Relaxed point defects in AsSb3Al4 (I-42m)

Each is one defect in a periodic cell, named by the atoms that it adds and removes. Nearby atoms may have rearranged, and its site needn't be the most stable one. Unless it was free, the lattice is the bulk crystal's, which may come from another functional.

One interstitial H atom (Al4AsHSb3), relaxed in r2SCAN+rVV10 with the lattice free:
9
Lattice="-0.0003 5.8812 0.2474 3.1309 -2.6957 5.7392 12.5228 -11.2722 11.2306" pbc="T T T"
Al 4.393 1.251 4.81
As 3.283 -2.779 5.749
H 3.518 0.161 5.872
Al 4.394 -0.928 6.935
Sb 6.239 -2.52 8.47
Sb 9.369 -5.734 8.767
Sb 9.772 -8.415 11.364
Al 11.128 -6.734 12.942
Al 14.259 -6.911 15.772
